Relaxed point defects in NaSiGe2P3 (Pmc21)

Each is one defect in a periodic cell, named by the atoms that it adds and removes. Nearby atoms may have rearranged, and its site needn't be the most stable one. Unless it was free, the lattice is the bulk crystal's, which may come from another functional.

Na in place of one Si atom (Ge16Na9P24Si7, charge +1, atomic moments summing to 1 μB), relaxed in r2SCAN:
56
Lattice="7.1891 8.4182 0 7.1891 -8.4182 0 7.1891 0 -10.2482" pbc="T T T"
Si 10.811 -1.506 -10.219
Si 17.943 -1.505 -10.216
Si 14.378 6.967 -10.144
Na 14.374 -1.911 -9.913
P 14.378 0.822 -9.428
Na 12.622 3.274 -9.41
Na 16.134 3.277 -9.416
P 10.765 0.576 -9.306
P 17.99 0.577 -9.305
Na 12.563 -5.323 -9.187
Na 16.192 -5.328 -9.188
P 7.187 0.587 -9.209
P 14.377 5.406 -8.558
P 10.848 -3.008 -8.52
P 10.714 5.409 -8.519
Ge 12.668 0.349 -7.97
Ge 16.087 0.351 -7.968
Ge 9.005 0.013 -7.798
Ge 19.749 0.011 -7.798
P 14.38 -3.399 -7.467
Ge 12.568 -2.031 -7.219
Ge 16.19 -2.027 -7.213
Ge 8.973 -2.405 -7.075
Ge 12.59 6.012 -7.076
P 12.568 -6.559 -6.347
P 8.999 1.86 -6.347
P 12.584 2.008 -6.328
P 16.172 2.01 -6.326
Si 10.767 -6.928 -5.032
Si 7.189 1.429 -5.037
Si 10.801 1.489 -5.032
Si 14.378 1.53 -5.018
Na 9.01 -3.21 -4.213
P 3.537 -0.587 -4.186
P 7.189 -0.647 -4.159
P 10.843 -0.587 -4.185
Na 12.572 5.201 -4.22
P 14.377 -0.557 -4.118
Na 12.603 -3.177 -4.036
Na 8.975 5.241 -4.038
P 7.193 -5.355 -3.395
P 10.794 -5.401 -3.405
P 7.188 2.964 -3.412
P 10.773 3.014 -3.405
Ge 5.369 -0.153 -2.71
Ge 9.01 -0.154 -2.71
Ge 12.577 -0.035 -2.662
Ge 16.18 -0.038 -2.664
Ge 8.989 -6.001 -1.95
Ge 5.39 2.285 -1.989
Ge 8.986 2.286 -1.99
Ge 12.582 2.422 -1.951
P 5.156 -2.097 -1.461
P 9.218 -2.095 -1.457
P 12.61 -1.917 -1.214
P 8.955 6.499 -1.216

Na in place of one Si atom (Ge16Na9P24Si7, charge +3, atomic moments summing to 1 μB), loosely relaxed in r2SCAN:
56
Lattice="7.1891 8.4182 0 7.1891 -8.4182 0 7.1891 0 -10.2482" pbc="T T T"
Si 10.822 -1.476 -10.21
Si 17.941 -1.481 -10.207
Si 14.382 6.988 -10.136
Na 14.392 -1.983 -9.91
P 14.376 0.816 -9.469
Na 12.598 3.383 -9.535
Na 16.152 3.367 -9.522
P 10.763 0.628 -9.319
P 17.992 0.626 -9.322
Na 12.562 -5.311 -9.165
Na 16.188 -5.318 -9.169
P 7.19 0.622 -9.226
P 14.381 5.431 -8.551
P 10.911 -2.975 -8.484
P 10.656 5.441 -8.479
Ge 12.658 0.491 -7.978
Ge 16.096 0.486 -7.981
Ge 8.998 0.066 -7.804
Ge 19.76 0.068 -7.809
Ge 12.608 -1.894 -7.299
Ge 16.16 -1.893 -7.278
P 14.379 -3.335 -7.168
Ge 8.972 -2.348 -7.053
Ge 12.6 6.074 -7.055
P 12.573 -6.517 -6.335
P 8.995 1.901 -6.331
P 12.585 2.094 -6.293
P 16.17 2.091 -6.298
Si 10.766 -6.924 -5.042
Si 7.188 1.413 -5.041
Si 10.8 1.494 -5.034
Si 14.377 1.546 -4.997
P 10.877 -0.618 -4.25
P 10.686 7.798 -4.258
Na 9 -3.305 -4.231
P 7.188 -0.707 -4.238
Na 12.555 5.11 -4.231
P 14.377 -0.561 -4.12
Na 12.628 -3.217 -3.969
Na 8.941 5.202 -3.951
P 10.798 -5.437 -3.372
P 7.183 2.91 -3.366
P 10.764 2.978 -3.361
P 7.187 -5.376 -3.343
Ge 5.36 -0.313 -2.791
Ge 9.016 -0.308 -2.787
Ge 12.576 -0.068 -2.671
Ge 16.18 -0.067 -2.674
Ge 5.374 2.098 -2.071
Ge 8.991 2.101 -2.064
Ge 8.986 -6.046 -1.922
Ge 12.582 2.37 -1.916
P 5.165 -2.159 -1.432
P 9.227 -2.164 -1.438
P 12.609 -1.934 -1.19
P 8.965 6.488 -1.19

Na in place of one Si atom (Ge16Na9P24Si7, charge -1), relaxed in r2SCAN:
56
Lattice="7.1891 8.4182 0 7.1891 -8.4182 0 7.1891 0 -10.2482" pbc="T T T"
Si 14.377 6.979 -10.15
Na 14.368 -1.789 -10.003
P 14.381 0.842 -9.351
P 10.765 0.532 -9.304
P 17.989 0.533 -9.302
Na 12.615 3.199 -9.304
Na 16.151 3.195 -9.301
Na 12.564 -5.323 -9.228
Na 16.199 -5.321 -9.227
P 7.188 0.577 -9.183
P 10.811 -3.033 -8.553
P 14.379 5.399 -8.573
P 10.76 5.385 -8.545
Ge 12.664 0.216 -7.96
Ge 16.093 0.211 -7.953
P 14.378 -3.382 -7.788
Ge 9.014 -0.014 -7.785
Ge 19.741 -0.014 -7.785
Ge 12.55 -2.177 -7.156
Ge 8.988 -2.449 -7.098
Ge 16.211 -2.181 -7.135
Ge 12.584 5.969 -7.094
P 12.568 1.942 -6.362
P 16.185 1.948 -6.362
P 12.574 -6.567 -6.343
P 8.993 1.851 -6.343
Si 14.378 1.534 -5.057
Si 10.767 -6.916 -5.029
Si 7.189 1.442 -5.011
Si 10.798 1.498 -5.028
Na 9.026 -3.111 -4.173
P 3.565 -0.545 -4.152
Na 12.548 5.3 -4.176
Na 12.571 -3.099 -4.054
P 7.189 -0.602 -4.083
P 10.815 -0.549 -4.15
P 14.377 -0.533 -4.13
Na 9.005 5.321 -4.043
P 7.189 -5.326 -3.452
P 10.798 -5.361 -3.428
P 7.191 3.004 -3.406
P 10.765 3.052 -3.425
Ge 12.578 -0.009 -2.668
Ge 16.178 -0.006 -2.671
Ge 5.356 -0.133 -2.636
Ge 9.022 -0.132 -2.635
Ge 8.982 -5.955 -1.989
Ge 5.382 2.343 -1.975
Ge 8.993 2.343 -1.967
Ge 12.584 2.461 -1.988
P 5.17 -2.1 -1.436
P 9.2 -2.095 -1.426
P 12.631 -1.879 -1.215
P 8.932 6.541 -1.219
Si 3.611 -1.545 -0.017
Si 10.764 -1.546 -0.009

Na in place of one Si atom (Ge16Na9P24Si7, charge -3), relaxed in r2SCAN:
56
Lattice="7.1891 8.4182 0 7.1891 -8.4182 0 7.1891 0 -10.2482" pbc="T T T"
Si 14.377 6.999 -10.208
Na 14.38 -1.968 -9.812
P 10.785 0.531 -9.309
P 17.968 0.529 -9.307
P 14.376 0.776 -9.327
Na 12.622 3.118 -9.263
Na 16.131 3.12 -9.261
Na 12.596 -5.266 -9.247
Na 16.16 -5.267 -9.249
P 7.188 0.589 -9.22
P 10.792 -3.027 -8.64
P 10.774 5.391 -8.639
P 14.377 5.404 -8.649
Ge 12.672 0.038 -7.938
Ge 16.08 0.037 -7.937
Ge 9.019 -0.008 -7.825
Ge 19.736 -0.009 -7.823
P 14.377 -3.593 -7.619
Ge 8.993 -2.461 -7.179
Ge 12.573 5.954 -7.176
Ge 12.457 -2.358 -6.987
Ge 16.298 -2.359 -6.987
P 12.558 -6.548 -6.387
P 9.004 1.871 -6.387
P 12.555 1.908 -6.44
P 16.197 1.908 -6.441
Si 10.759 -6.871 -5.06
Si 7.186 1.525 -5.055
Si 10.803 1.546 -5.06
Si 14.376 1.58 -5.138
Na 9.058 -3.01 -4.211
P 14.377 -0.463 -4.181
Na 12.508 5.406 -4.205
Na 12.575 -3.042 -4.098
P 3.588 -0.468 -4.128
P 7.186 -0.501 -4.088
P 10.786 -0.469 -4.129
Na 8.99 5.374 -4.099
P 7.188 -5.26 -3.539
P 10.796 -5.295 -3.473
P 10.765 3.12 -3.47
P 7.186 3.085 -3.441
Ge 12.592 0.067 -2.704
Ge 16.16 0.07 -2.702
Ge 5.371 -0.033 -2.615
Ge 9.002 -0.035 -2.615
Ge 8.965 -5.873 -2.044
Ge 5.383 2.455 -1.99
Ge 8.986 2.451 -1.988
Ge 12.6 2.542 -2.043
P 5.233 -2.003 -1.422
P 9.146 -2.008 -1.425
P 12.639 -1.817 -1.291
P 8.926 6.602 -1.291
Si 3.604 -1.52 -0.057
Si 10.772 -1.522 -0.057

Na in place of one Si atom (Ge16Na9P24Si7, charge +2, atomic moments summing to 1.5 μB), relaxed in r2SCAN:
56
Lattice="7.1891 8.4182 0 7.1891 -8.4182 0 7.1891 0 -10.2482" pbc="T T T"
Si 10.801 -1.484 -10.209
Si 17.951 -1.491 -10.208
Si 14.377 6.983 -10.134
Na 14.395 -1.863 -9.919
P 14.377 0.874 -9.429
Na 12.608 3.336 -9.447
Na 16.138 3.31 -9.417
P 10.759 0.616 -9.318
P 17.99 0.608 -9.312
Na 12.567 -5.287 -9.186
Na 16.184 -5.286 -9.19
P 7.184 0.618 -9.219
P 10.845 -2.974 -8.499
P 10.71 5.44 -8.496
P 14.376 5.433 -8.536
Ge 12.656 0.41 -7.978
Ge 16.092 0.388 -7.972
Ge 19.753 0.05 -7.8
Ge 8.998 0.058 -7.804
P 14.369 -3.356 -7.459
Ge 12.579 -1.978 -7.255
Ge 16.185 -1.99 -7.202
Ge 8.974 -2.358 -7.064
Ge 12.585 6.05 -7.063
P 12.569 -6.528 -6.327
P 8.998 1.893 -6.325
P 12.584 2.048 -6.308
P 16.175 2.041 -6.312
Si 10.766 -6.936 -5.026
Si 7.189 1.423 -5.027
Si 10.804 1.483 -5.027
Si 14.381 1.526 -5.014
Na 9.009 -3.264 -4.232
P 7.189 -0.677 -4.183
P 3.532 -0.608 -4.203
P 10.852 -0.613 -4.216
Na 12.564 5.166 -4.221
Na 12.608 -3.193 -4.061
P 14.38 -0.573 -4.136
Na 8.974 5.234 -4.04
P 7.19 -5.375 -3.374
P 10.795 -5.421 -3.375
P 7.191 2.945 -3.372
P 10.774 2.995 -3.372
Ge 9.02 -0.26 -2.743
Ge 5.365 -0.25 -2.732
Ge 12.579 -0.074 -2.678
Ge 16.177 -0.067 -2.674
Ge 5.385 2.173 -2.035
Ge 8.995 2.159 -2.043
Ge 8.982 -6.046 -1.943
Ge 12.589 2.366 -1.946
P 9.24 -2.154 -1.443
P 5.146 -2.144 -1.43
P 12.612 -1.936 -1.202
P 8.953 6.487 -1.202

Na in place of one Si atom (Ge16Na9P24Si7, charge -2, atomic moments summing to 0.5 μB), relaxed in r2SCAN:
56
Lattice="7.1891 8.4182 0 7.1891 -8.4182 0 7.1891 0 -10.2482" pbc="T T T"
Si 14.378 6.986 -10.17
Na 14.378 -1.811 -9.946
P 10.782 0.526 -9.296
P 17.974 0.527 -9.298
P 14.379 0.836 -9.312
Na 12.624 3.172 -9.27
Na 16.138 3.172 -9.27
Na 12.572 -5.299 -9.228
Na 16.192 -5.298 -9.235
P 7.19 0.58 -9.193
P 10.8 -3.026 -8.575
P 10.766 5.391 -8.577
P 14.378 5.41 -8.592
Ge 12.672 0.11 -7.936
Ge 16.087 0.111 -7.934
P 14.379 -3.458 -7.799
Ge 9.019 -0.016 -7.798
Ge 19.737 -0.012 -7.8
Ge 8.991 -2.455 -7.115
Ge 12.575 5.966 -7.118
Ge 12.51 -2.28 -7.046
Ge 16.247 -2.28 -7.044
P 12.564 1.913 -6.392
P 16.191 1.916 -6.391
P 12.571 -6.568 -6.349
P 8.998 1.848 -6.349
Si 14.377 1.539 -5.085
Si 10.763 -6.909 -5.035
Si 7.19 1.462 -5.016
Si 10.804 1.509 -5.032
Na 9.038 -3.094 -4.176
Na 12.534 5.326 -4.18
Na 12.561 -3.093 -4.069
P 7.189 -0.574 -4.075
P 3.581 -0.523 -4.138
P 10.795 -0.525 -4.136
P 14.374 -0.516 -4.14
Na 9.009 5.331 -4.069
P 7.187 -5.316 -3.478
P 10.796 -5.352 -3.433
P 7.19 3.024 -3.408
P 10.768 3.068 -3.432
Ge 12.578 0.016 -2.679
Ge 16.173 0.014 -2.682
Ge 5.362 -0.1 -2.619
Ge 9.015 -0.101 -2.617
Ge 8.973 -5.938 -2.001
Ge 5.383 2.38 -1.964
Ge 8.995 2.378 -1.962
Ge 12.591 2.482 -1.998
P 5.188 -2.069 -1.425
P 9.189 -2.071 -1.424
P 12.638 -1.862 -1.243
P 8.928 6.557 -1.244
Si 3.604 -1.54 -0.024
Si 10.774 -1.539 -0.024

Na in place of one P atom (Ge16Na9P23Si8, charge +2), relaxed in r2SCAN:
56
Lattice="7.1891 8.4182 0 7.1891 -8.4182 0 7.1891 0 -10.2482" pbc="T T T"
Si 14.189 -1.396 -10.163
Si 14.362 6.924 -10.176
Si 17.903 -1.491 -10.138
Na 12.489 -5.449 -9.391
Na 16.385 -5.38 -9.415
P 14.426 0.719 -9.359
Na 12.652 3.216 -9.35
Na 16.215 3.189 -9.372
P 10.799 0.554 -9.311
P 17.987 0.566 -9.253
P 7.215 0.548 -9.24
P 10.979 -3.059 -8.705
P 14.46 5.368 -8.577
P 10.696 5.414 -8.475
Ge 13.203 -2.294 -7.991
Ge 12.65 0.125 -7.923
Ge 9.035 -0.045 -7.842
Ge 19.786 -0.023 -7.822
Ge 16.158 0.15 -7.844
Ge 9.166 -2.464 -7.114
Ge 12.662 5.973 -7.058
Ge 16.38 -2.142 -6.837
P 12.578 -6.58 -6.389
P 8.974 1.804 -6.388
P 12.53 1.875 -6.379
P 16.104 1.999 -6.414
Na 14.429 -4.318 -6.32
Si 10.716 -6.85 -5.106
Si 7.178 1.397 -5.054
Si 14.334 1.52 -5.058
Si 10.752 1.467 -5.032
P 3.501 -0.514 -4.256
Na 8.92 -3.093 -4.144
P 7.174 -0.61 -4.117
P 10.736 -0.565 -4.057
P 14.306 -0.543 -4.128
Na 12.559 5.285 -4.149
Na 12.435 -3.005 -3.906
Na 9.043 5.34 -3.848
P 7.145 -5.332 -3.472
P 10.739 -5.307 -3.503
P 7.16 3.046 -3.531
P 10.754 3.061 -3.474
Ge 5.32 0.009 -2.796
Ge 16.126 0.018 -2.726
Ge 8.925 -0.03 -2.606
Ge 12.539 0.019 -2.63
Ge 5.343 2.444 -2.071
Ge 8.952 -5.95 -2.047
Ge 8.946 2.468 -2.02
Ge 12.55 2.479 -2.013
P 5.341 -1.835 -1.375
P 8.945 6.558 -1.286
P 12.526 -1.888 -1.211
P 8.871 -1.929 -1.15
Si 3.586 -1.485 -0.025

Na in place of one P atom (Ge16Na9P23Si8, charge +4), relaxed in r2SCAN:
56
Lattice="7.1891 8.4182 0 7.1891 -8.4182 0 7.1891 0 -10.2482" pbc="T T T"
Si 14.444 -1.457 -10.174
Si 17.941 -1.443 -10.182
Si 14.119 7.12 -10.038
Si 11.164 -1.325 -9.901
P 14.411 0.617 -9.281
P 17.965 0.624 -9.279
Na 12.637 3.222 -9.252
Na 12.551 -5.208 -9.246
Na 16.183 -5.181 -9.243
P 10.786 0.749 -9.231
P 7.198 0.757 -9.239
Na 16.176 2.964 -9.026
P 14.52 5.453 -8.674
P 10.671 -2.996 -8.602
P 14.398 -3.013 -8.597
P 10.795 5.409 -8.614
Ge 8.985 0.133 -7.79
Ge 12.634 0.139 -7.827
Ge 16.188 0.05 -7.806
Ge 19.745 0.126 -7.832
Ge 12.631 6.071 -7.269
Ge 12.578 -2.336 -7.24
Ge 16.199 -2.362 -7.145
Ge 8.973 -2.291 -7.072
P 12.534 -6.505 -6.294
P 12.609 1.933 -6.305
P 16.175 1.884 -6.294
P 8.972 1.981 -6.333
Si 10.752 -6.977 -4.961
Si 7.176 1.532 -5.007
Si 10.773 1.543 -5.017
Si 14.391 1.464 -4.975
Na 8.961 4.994 -4.575
Na 12.546 5.345 -4.282
Na 8.976 -3.114 -4.161
Na 12.59 -3.076 -4.243
P 7.169 -0.535 -4.119
P 10.772 -0.526 -4.14
P 3.553 -0.605 -3.972
P 14.379 -0.588 -4.018
P 7.142 -5.326 -3.383
P 10.808 -5.342 -3.373
P 7.162 3.08 -3.382
P 10.785 3.09 -3.39
Ge 8.978 -0.015 -2.693
Ge 12.541 0.001 -2.669
Ge 5.403 -0.011 -2.636
Ge 8.969 -6.366 -2.463
Ge 8.936 7.999 -2.392
Ge 8.976 2.392 -1.965
Ge 5.416 2.41 -1.906
Ge 12.534 2.416 -1.919
P 9.001 -1.891 -1.283
P 12.557 -1.882 -1.25
P 5.43 -1.899 -1.217
Na 9.096 5.185 -1.059

Na in place of one P atom (Ge16Na9P23Si8, charge -2), loosely relaxed in r2SCAN:
56
Lattice="7.1891 8.4182 0 7.1891 -8.4182 0 7.1891 0 -10.2482" pbc="T T T"
Si 14.378 -1.439 -10.17
Si 17.974 -1.44 -10.169
Na 16.178 -5.279 -9.317
Na 12.557 -5.241 -9.292
Na 12.604 3.174 -9.289
P 14.385 0.57 -9.152
P 17.966 0.568 -9.151
P 7.116 0.707 -9.165
P 10.854 0.706 -9.163
P 10.753 -2.864 -8.798
Na 16.18 3.043 -8.839
P 14.408 5.553 -8.798
P 14.371 -3.022 -8.598
P 10.79 5.396 -8.596
Ge 8.984 0.092 -7.84
Ge 12.587 -8.379 -7.704
Ge 12.575 0.038 -7.706
Ge 16.175 -0.039 -7.725
Ge 8.986 -2.387 -7.272
Ge 12.509 -2.458 -7.171
Ge 12.652 5.961 -7.171
Ge 16.175 -2.482 -7.121
P 8.986 1.963 -6.384
P 12.552 -6.467 -6.317
P 16.175 1.791 -6.252
P 12.609 1.948 -6.316
Si 7.195 1.571 -5.053
Si 10.776 1.57 -5.052
Si 10.797 -7.035 -4.943
Si 14.365 1.381 -4.943
Na 8.99 -3.25 -4.29
Na 8.993 5.428 -4.294
P 3.674 -0.664 -4.179
P 14.299 -0.666 -4.178
P 7.242 -0.501 -4.157
P 10.73 -0.501 -4.156
Na 12.538 -3.104 -4.148
Na 12.626 5.315 -4.15
P 7.188 3.109 -3.42
P 10.786 3.106 -3.418
P 7.271 -5.512 -3.306
P 10.704 -5.511 -3.306
Ge 5.4 -0.043 -2.762
Ge 12.572 -0.044 -2.762
Ge 8.986 0.013 -2.691
Ge 8.988 7.701 -2.123
Ge 5.408 2.364 -1.971
Ge 8.986 2.419 -1.991
Ge 12.568 2.363 -1.969
Ge 8.988 -6.399 -1.845
P 5.416 -1.816 -1.238
P 8.987 -1.836 -1.238
P 12.556 -1.817 -1.238
Na 8.984 5.071 -0.939
Si 3.531 -1.179 -0.123
Si 7.252 7.239 -0.123

Na in place of one P atom (Ge16Na9P23Si8, charge +1, atomic moments summing to 0.5 μB), relaxed in r2SCAN:
56
Lattice="7.1891 8.4182 0 7.1891 -8.4182 0 7.1891 0 -10.2482" pbc="T T T"
Si 17.91 -1.516 -10.157
Si 14.357 6.92 -10.186
Si 14.171 -1.454 -10.078
Na 12.464 -5.452 -9.377
Na 16.375 -5.346 -9.409
P 10.766 0.566 -9.319
P 14.413 0.664 -9.308
Na 16.209 3.132 -9.34
Na 12.673 3.182 -9.339
P 7.19 0.538 -9.232
P 17.968 0.531 -9.248
P 10.918 -3.054 -8.761
P 14.485 5.351 -8.606
P 10.786 5.36 -8.546
Ge 13.068 -2.368 -7.899
Ge 12.604 0.086 -7.915
Ge 9.015 -0.057 -7.846
Ge 19.764 -0.066 -7.816
Ge 16.168 0.02 -7.811
Ge 9.153 -2.489 -7.15
Ge 12.654 5.917 -7.116
Ge 16.481 -2.257 -6.875
P 12.579 -6.603 -6.391
Na 14.463 -4.307 -6.359
P 8.97 1.793 -6.39
P 12.518 1.867 -6.39
P 16.133 1.926 -6.423
Si 10.734 -6.866 -5.081
Si 14.34 1.532 -5.082
Si 7.178 1.41 -5.049
Si 10.749 1.481 -5.028
Na 8.923 -3.071 -4.176
Na 12.536 5.344 -4.181
P 7.165 -0.575 -4.073
P 3.555 -0.484 -4.146
P 14.327 -0.512 -4.14
Na 12.46 -2.982 -3.958
P 10.734 -0.544 -4.038
Na 9.079 5.403 -3.916
P 7.14 -5.304 -3.501
P 10.75 -5.28 -3.509
P 7.175 3.081 -3.54
P 10.753 3.08 -3.473
Ge 5.348 0.087 -2.708
Ge 16.126 0.072 -2.712
Ge 8.921 -0.013 -2.573
Ge 12.56 0.045 -2.643
Ge 8.944 -5.897 -2.055
Ge 5.364 2.534 -2.051
Ge 8.949 2.5 -2.015
Ge 12.559 2.508 -2.02
P 5.344 -1.803 -1.349
P 8.923 6.595 -1.317
P 12.533 -1.864 -1.241
P 8.851 -1.929 -1.132
Si 3.556 -1.469 -0.046

Na in place of one P atom (Ge16Na9P23Si8, charge +3, atomic moments summing to 0.5 μB), loosely relaxed in r2SCAN:
56
Lattice="7.1891 8.4182 0 7.1891 -8.4182 0 7.1891 0 -10.2482" pbc="T T T"
Si 18.015 -1.448 -10.21
Si 14.513 -1.508 -10.141
Si 11.345 -1.374 -9.679
Na 16.204 -5.243 -9.297
Na 12.702 3.197 -9.283
Na 12.626 -5.301 -9.222
P 14.462 0.567 -9.244
P 18.001 0.585 -9.249
P 7.207 0.726 -9.247
P 10.802 0.7 -9.218
Na 16.174 2.961 -9.065
P 14.594 5.514 -8.94
P 10.857 5.363 -8.684
P 14.468 -3.054 -8.551
P 10.753 -3.076 -8.491
Ge 16.239 -0.011 -7.773
Ge 19.797 0.009 -7.841
Ge 8.973 0.087 -7.802
Ge 12.669 0.125 -7.796
Ge 12.772 5.949 -7.378
Ge 8.897 -2.357 -7.156
Ge 12.667 -2.355 -7.163
Ge 16.323 -2.445 -7.146
P 8.885 1.95 -6.365
P 12.457 -6.643 -6.263
P 16.159 1.837 -6.285
P 12.561 1.941 -6.323
Si 10.691 1.57 -5.059
Si 7.109 1.488 -4.999
Si 14.346 1.51 -4.978
Si 10.672 -7.053 -4.891
Na 8.801 5.166 -4.486
Na 12.485 5.357 -4.423
Na 8.89 -3.1 -4.221
P 10.679 -0.488 -4.172
Na 12.475 -3.063 -4.099
P 7.081 -0.549 -4.045
P 14.304 -0.525 -4.027
P 3.413 -0.637 -3.753
P 10.728 -5.375 -3.387
P 7.074 -5.275 -3.429
P 7.095 3.075 -3.411
P 10.688 3.131 -3.448
Ge 8.921 0.001 -2.672
Ge 12.441 0.075 -2.718
Ge 5.334 0.017 -2.53
Ge 8.709 8.25 -2.307
Ge 8.861 -6.056 -2.13
Ge 8.903 2.428 -1.992
Ge 12.456 2.5 -1.98
Ge 5.343 2.474 -1.914
P 9.052 -1.891 -1.288
P 12.598 -1.794 -1.325
Na 9.778 5.144 -1.166
P 5.459 -1.899 -1.141
Si 7.256 7.231 -0.183

Na in place of one P atom (Ge16Na9P23Si8, charge -1, atomic moments summing to 0.5 μB), relaxed in r2SCAN:
56
Lattice="7.1891 8.4182 0 7.1891 -8.4182 0 7.1891 0 -10.2482" pbc="T T T"
Si 14.401 -1.456 -10.167
Si 17.951 -1.456 -10.166
Na 12.55 -5.25 -9.296
Na 16.181 -5.26 -9.26
Na 12.608 3.168 -9.297
P 14.391 0.558 -9.164
P 17.959 0.558 -9.162
P 7.118 0.706 -9.182
P 10.852 0.704 -9.179
P 10.742 -2.872 -8.832
Na 16.18 3.024 -8.85
P 14.416 5.547 -8.833
P 14.372 -3.04 -8.601
P 10.791 5.379 -8.6
Ge 8.983 0.083 -7.852
Ge 16.175 -0.052 -7.728
Ge 12.579 0.018 -7.729
Ge 19.771 0.02 -7.728
Ge 8.985 -2.391 -7.299
Ge 12.497 -2.469 -7.203
Ge 12.663 5.952 -7.202
Ge 16.176 -2.491 -7.131
P 8.986 1.949 -6.393
P 12.521 -6.529 -6.291
P 12.638 1.888 -6.292
P 16.175 1.772 -6.24
Si 7.196 1.553 -5.055
Si 10.776 1.553 -5.054
Si 10.767 -7.054 -4.905
Si 14.394 1.364 -4.907
Na 8.988 -3.239 -4.322
Na 8.995 5.366 -4.349
Na 12.546 -3.106 -4.178
P 7.237 -0.513 -4.16
P 10.737 -0.514 -4.161
Na 12.629 5.313 -4.177
P 3.606 -0.665 -4.029
P 14.37 -0.666 -4.032
P 7.197 3.1 -3.43
P 10.778 3.1 -3.429
P 7.248 -5.476 -3.318
P 10.722 -5.476 -3.317
Ge 5.43 -0.027 -2.733
Ge 8.987 -0.006 -2.69
Ge 12.546 -0.026 -2.736
Ge 5.421 2.388 -1.97
Ge 8.987 2.408 -1.995
Ge 12.552 2.388 -1.967
Ge 8.985 7.953 -2.049
Ge 8.983 -6.202 -1.821
P 8.988 -1.863 -1.251
P 5.454 -1.829 -1.25
P 12.518 -1.828 -1.252
Na 8.984 5.092 -0.973
Si 3.592 -1.18 -0.15
Si 7.189 7.239 -0.15

Ge in place of one Na atom (Ge17Na7P24Si8, charge +1), loosely relaxed in r2SCAN:
56
Lattice="7.1891 8.4182 0 7.1891 -8.4182 0 7.1891 0 -10.2482" pbc="T T T"
Si 10.764 -1.525 -10.192
Si 14.374 -1.502 -10.176
Si 17.975 -1.501 -10.175
Si 14.395 6.894 -10.192
Ge 8.988 2.505 -9.663
Na 12.594 -5.299 -9.251
Na 16.176 3.075 -9.266
P 7.275 0.516 -9.197
P 10.695 0.516 -9.197
P 14.391 0.549 -9.237
P 17.957 0.55 -9.236
Na 12.574 3.12 -9.25
P 10.773 -3.057 -8.577
P 14.368 -3.078 -8.604
P 10.794 5.34 -8.603
P 14.388 5.363 -8.576
Ge 16.174 -0.054 -7.774
Ge 12.601 0.049 -7.782
Ge 19.749 0.048 -7.783
Ge 8.985 -0.08 -7.647
Ge 8.987 -2.547 -7.07
Ge 16.176 -2.54 -7.142
Ge 12.58 -2.435 -7.132
Ge 12.581 5.984 -7.13
P 12.582 -6.481 -6.357
P 8.986 1.895 -6.353
P 12.579 1.939 -6.357
P 16.175 1.868 -6.372
Si 10.78 -6.884 -5.027
Si 7.19 1.549 -5.013
Si 10.782 1.548 -5.014
Si 14.381 1.536 -5.027
Na 12.578 -3.052 -4.164
Na 8.992 5.308 -4.223
Na 12.588 5.362 -4.163
Na 8.99 -3.053 -4.084
P 3.626 -0.529 -4.136
P 7.192 -0.501 -4.093
P 10.781 -0.501 -4.092
P 14.347 -0.528 -4.139
P 7.192 -5.328 -3.384
P 10.782 -5.329 -3.385
P 7.178 3.126 -3.424
P 10.797 3.124 -3.424
Ge 16.174 -0.086 -2.731
Ge 5.395 0.033 -2.652
Ge 12.58 0.033 -2.654
Ge 8.986 0.056 -2.642
Ge 8.987 -6.119 -2.072
Ge 8.987 2.517 -1.972
Ge 5.412 2.474 -1.95
Ge 12.563 2.473 -1.948
P 5.382 -1.867 -1.259
P 8.986 -1.861 -1.263
P 12.588 -1.866 -1.26
P 8.985 6.493 -1.28

Ge in place of one Na atom (Ge17Na7P24Si8, charge -1), loosely relaxed in r2SCAN:
56
Lattice="7.1891 8.4182 0 7.1891 -8.4182 0 7.1891 0 -10.2482" pbc="T T T"
Si 14.399 -1.567 -10.202
Si 17.956 -1.567 -10.201
Si 10.791 -1.544 -10.138
Si 14.374 6.875 -10.138
Ge 16.176 -4.652 -9.694
Na 16.18 3.052 -9.309
Na 12.629 -5.417 -9.221
P 7.168 0.503 -9.22
P 10.813 0.502 -9.221
P 14.392 0.463 -9.226
P 17.962 0.463 -9.224
Na 12.538 3.001 -9.22
P 14.394 -3.145 -8.636
P 10.771 5.272 -8.638
P 10.778 -3.107 -8.539
P 14.389 5.31 -8.54
Ge 12.591 -0.096 -7.761
Ge 16.177 -0.099 -7.778
Ge 8.991 0.022 -7.799
Ge 12.577 8.322 -7.762
Ge 12.583 -2.562 -7.081
Ge 16.178 -2.58 -7.115
Ge 8.989 -2.429 -7.082
Ge 12.584 5.855 -7.084
P 12.581 -6.58 -6.389
P 12.588 1.839 -6.388
P 16.178 1.828 -6.379
P 8.99 1.905 -6.37
Si 10.786 -6.902 -5.031
Si 7.206 1.52 -5.032
Si 10.773 1.52 -5.032
Si 14.382 1.516 -5.028
Na 8.992 -3.035 -4.144
Na 12.573 -3.026 -4.107
P 3.602 -0.514 -4.068
P 7.196 -0.498 -4.067
P 10.779 -0.497 -4.066
P 14.376 -0.515 -4.067
Na 8.995 5.363 -4.129
Na 12.596 5.39 -4.111
P 7.167 3.143 -3.488
P 10.807 3.142 -3.486
P 7.189 -5.303 -3.446
P 10.789 -5.303 -3.449
Ge 5.399 0.047 -2.628
Ge 12.578 0.046 -2.628
Ge 16.178 0.018 -2.61
Ge 8.987 0.051 -2.593
Ge 8.991 -5.912 -1.989
Ge 5.409 2.523 -1.99
Ge 8.986 2.55 -2.045
Ge 12.567 2.521 -1.99
P 5.386 -1.878 -1.258
P 12.589 -1.88 -1.258
P 8.988 -2.057 -1.249
P 8.987 6.51 -1.22
